Relaxed crystal structures

TiMo3Mn2B4 (Amm2), relaxed in r2SCAN:
{"group": "Amm2", "cell": {"a": 3.165, "b": 8.159, "c": 8.248}, "sites": [["Ti", "2a", 0, 0, 0], ["Mo", "2a", 0, 0, 0.3577], ["Mo", "4d", 0, 0.1776, 0.6785], ["Mn", "4e", 0.5, 0.2481, 0.9277], ["B", "2b", 0.5, 0, 0.5662], ["B", "2b", 0.5, 0, 0.7883], ["B", "4e", 0.5, 0.1101, 0.1777]]}

TiCr3Mn2B4 (Amm2), relaxed in r2SCAN:
{"group": "Amm2", "cell": {"a": 2.987, "b": 7.847, "c": 8.017}, "sites": [["Ti", "2a", 0, 0, 0], ["Cr", "2a", 0, 0, 0.3594], ["Cr", "4d", 0, 0.1757, 0.6788], ["Mn", "4e", 0.5, 0.2517, 0.9258], ["B", "2b", 0.5, 0, 0.5642], ["B", "2b", 0.5, 0, 0.7833], ["B", "4e", 0.5, 0.1144, 0.1821]]}

HfMn6Ga2Sn4 (P6/mmm), relaxed in r2SCAN:
{"group": "P6/mmm", "cell": {"a": 5.502, "c": 8.827}, "sites": [["Hf", "1a", 0, 0, 0], ["Mn", "6i", 0.5, 0, 0.2292], ["Ga", "2c", "1/3", "2/3", 0], ["Sn", "2d", "1/3", "2/3", 0.5], ["Sn", "2e", 0, 0, 0.3304]]}
